Relaxed point defects in NiPtSi2 (P21/m)

Each is one defect in a periodic cell, named by the atoms that it adds and removes. Nearby atoms may have rearranged, and its site needn't be the most stable one. Unless it was free, the lattice is the bulk crystal's, which may come from another functional.

One Pt vacancy (Ni16Pt15Si32), relaxed in r2SCAN:
63
Lattice="-5.2565 6.9771 -5.8661 -5.2565 -6.9771 -5.8661 -5.3396 -6.9771 5.8501" pbc="T T T"
Si -8.939 -0.699 -9.322
Si -12.101 -2.624 -8.324
Ni -10.566 -4.361 -7.685
Ni -10.562 -0.86 -7.685
Pt -7.898 -0.862 -7.052
Pt -7.898 2.606 -7.052
Pt -13.198 -4.405 -7.034
Pt -7.906 -4.364 -7.035
Si -9.702 -2.611 -6.361
Si -9.718 -6.105 -6.346
Si -9.702 0.872 -6.337
Si -14.878 -6.105 -6.248
Si -11.419 -4.368 -5.372
Si -6.1 -4.357 -5.397
Si -6.107 -0.857 -5.41
Si -6.107 2.601 -5.41
Pt -7.908 -6.105 -4.688
Pt -7.907 -2.61 -4.703
Pt -7.899 0.872 -4.707
Ni -10.541 -6.105 -4.103
Ni -5.249 -6.105 -4.093
Ni -10.543 -2.582 -4.069
Ni -5.249 -2.593 -4.072
Ni -5.233 0.872 -4.062
Ni -5.249 4.337 -4.072
Si -3.682 -4.534 -3.456
Si -8.996 -7.861 -3.421
Si -8.996 -4.349 -3.421
Si -8.98 -0.862 -3.41
Si -3.673 -0.913 -3.423
Si -3.673 2.657 -3.423
Si -12.275 -6.105 -2.686
Si -12.155 -9.598 -2.465
Si -6.877 -6.105 -2.454
Si -12.155 -2.612 -2.465
Si -6.844 -2.609 -2.458
Si -6.846 0.872 -2.466
Ni -10.598 -11.363 -1.818
Ni -10.609 -7.842 -1.83
Ni -10.609 -4.368 -1.83
Ni -5.305 -4.373 -1.819
Ni -5.309 -0.872 -1.819
Ni -10.598 -0.847 -1.818
Pt -7.95 -7.87 -1.167
Pt -7.95 -4.34 -1.167
Pt -2.649 -0.869 -1.169
Pt -7.941 -0.828 -1.167
Si -9.739 -9.613 -0.501
Si -9.738 -6.105 -0.499
Si -9.739 -2.597 -0.501
Si -4.445 -2.622 -0.495
Si -6.169 -7.852 0.478
Si -6.169 -4.358 0.478
Si -6.162 -0.865 0.494
Si -0.843 -0.876 0.469
Pt -7.959 -9.727 1.168
Pt -7.948 -6.105 1.16
Pt -2.651 -2.623 1.164
Pt -7.959 -2.483 1.168
Ni -5.281 -6.105 1.809
Ni -5.286 -2.65 1.798
Si -3.724 -4.371 2.456
Si -6.902 -6.105 3.4
